Relaxed structures: Cmcm SnSe(010) on F-43m ZnTe(100)

2 cells of SnSe(010) on 2 of ZnTe(100), with [10-1] along [001]; the film is strained by +1.8% and +1.1% in the plane and −0.4% along its normal. The learned potential PET-MAD placed the film on the substrate, for up to three pairs of terminations. DFT then relaxed up to 6 Å on each side of the interface, with the rest of the substrate held and the rest of the film rigid, and the same atoms of each slab alone.

The interface (16 Se, 16 Sn, 12 Te and 12 Zn atoms), relaxed in r2SCAN+rVV10:
56
Lattice="4.303 4.303 0 -4.303 4.303 0 0 0 53.76" pbc="T T F"
Zn -0.003 0.005 7.319
Te 0.002 2.439 7.367
Te 0.004 6.177 7.363
Zn -2.15 2.154 8.958
Zn -2.147 6.455 8.956
Te -2.165 4.304 10.494
Te 2.165 4.303 10.494
Zn 0 0 12.018
Zn 0 4.303 12.018
Te 0 2.151 13.54
Te 0 6.455 13.54
Zn -2.151 2.151 15.061
Zn 2.151 2.151 15.061
Te -2.151 4.303 16.582
Te 2.151 4.303 16.582
Zn 0 0 18.104
Zn 0 4.303 18.104
Te -0.001 2.16 19.618
Te 0.002 6.445 19.625
Zn -2.144 2.178 21.147
Zn 2.145 2.164 21.141
Te -2.389 4.315 22.709
Te 2.38 4.309 22.699
Zn -0.007 4.37 23.463
Sn -2.198 2.475 25.848
Sn 2.28 2.543 25.825
Se 0.218 4.507 26.04
Se 0.068 0.086 26.169
Se 2.189 2.225 28.569
Se -1.965 2.37 28.582
Sn 0.008 0.377 28.842
Sn -0.234 4.537 28.844
Sn 0.221 2.389 31.782
Sn 0.221 6.692 31.782
Se -1.932 4.541 31.995
Se 2.371 4.541 31.995
Se 0.221 2.391 34.473
Se 0.221 6.694 34.473
Sn -1.933 4.541 34.685
Sn 2.37 4.541 34.685
Sn -1.931 2.389 37.624
Sn 2.372 2.389 37.624
Se 0.22 0.238 37.837
Se 0.22 4.541 37.837
Se -1.931 2.391 40.316
Se 2.372 2.391 40.316
Sn 0.218 0.238 40.528
Sn 0.218 4.541 40.528
Sn -0.245 2.289 43.51
Sn -0.245 6.592 43.51
Se -2.088 4.458 43.74
Se 2.215 4.458 43.74
Se 0.078 2.313 46.199
Se 0.078 6.615 46.199
Sn -2.349 4.42 46.438
Sn 1.954 4.42 46.438

The strained slab of Cmcm SnSe(010) alone (16 Se and 16 Sn atoms), relaxed in r2SCAN+rVV10:
32
Lattice="4.303 4.303 0 -4.303 4.303 0 0 0 33.6" pbc="T T F"
Sn -2.209 2.393 6.543
Sn 2.23 2.531 6.539
Se -4.209 4.352 6.773
Se 0.279 4.531 6.785
Se -1.888 2.377 9.227
Se -2.05 6.511 9.22
Sn 0.066 0.378 9.464
Sn -0.075 4.544 9.478
Sn 0.266 2.406 12.438
Sn 0.266 6.709 12.438
Se -1.886 4.559 12.651
Se 2.417 4.559 12.651
Se 0.266 2.408 15.129
Se 0.266 6.711 15.129
Sn -1.887 4.558 15.342
Sn 2.416 4.558 15.342
Sn -1.885 2.406 18.281
Sn -1.885 6.709 18.281
Se -4.037 4.559 18.494
Se 0.266 4.559 18.494
Se -1.885 2.408 20.972
Se -1.885 6.711 20.972
Sn -4.039 4.558 21.184
Sn 0.264 4.558 21.184
Sn -0.199 2.307 24.166
Sn -0.199 6.61 24.166
Se -2.042 4.475 24.397
Se 2.261 4.475 24.397
Se 0.123 2.33 26.855
Se 0.123 6.633 26.855
Sn -2.303 4.438 27.094
Sn 2 4.438 27.094

The interface (16 Se, 16 Sn, 12 Te and 12 Zn atoms), relaxed in r2SCAN+rVV10:
56
Lattice="4.303 4.303 0 -4.303 4.303 0 0 0 56" pbc="T T F"
Te 0.006 6.438 6.781
Zn -1.569 6.461 8.708
Zn 1.576 6.464 8.713
Te -2.152 4.312 10.104
Te 2.153 4.307 10.102
Zn 0 0.021 11.642
Zn 0.001 4.281 11.64
Te 0 2.151 13.154
Te 0 6.455 13.154
Zn -2.151 2.151 14.675
Zn 2.151 2.151 14.675
Te -2.151 4.303 16.196
Te 2.151 4.303 16.196
Zn 0 0 17.718
Zn 0 4.303 17.718
Te 0 2.151 19.239
Te 0 6.455 19.239
Zn -2.132 6.458 20.751
Zn 2.13 6.455 20.756
Te -2.146 4.309 22.287
Te 2.157 4.3 22.291
Zn 0.013 0.571 23.692
Zn 0.009 3.731 23.693
Te -0.082 2.149 25.615
Sn 1.996 2.224 28.664
Sn 2.096 6.404 28.698
Se -0.026 0.255 28.875
Se 0.135 4.373 28.862
Se -2.176 2.391 31.389
Se -2.022 6.541 31.371
Sn 4.239 4.241 31.576
Sn -0.202 4.374 31.57
Sn 0.106 2.244 34.544
Sn 0.106 6.547 34.544
Se -2.046 4.396 34.757
Se 2.257 4.396 34.757
Se 0.106 2.246 37.235
Se 0.106 6.549 37.235
Sn -2.048 4.396 37.448
Sn 2.255 4.396 37.448
Sn -2.045 2.244 40.387
Sn -2.045 6.547 40.387
Se -4.197 4.396 40.6
Se 0.105 4.396 40.6
Se -2.045 2.246 43.078
Se -2.045 6.549 43.078
Sn -4.199 4.396 43.29
Sn 0.104 4.396 43.29
Sn -0.359 2.144 46.272
Sn -0.359 6.447 46.272
Se -2.202 4.313 46.503
Se 2.101 4.313 46.503
Se -0.037 2.168 48.961
Se -0.037 6.471 48.961
Sn -2.463 4.275 49.2
Sn 1.839 4.275 49.2
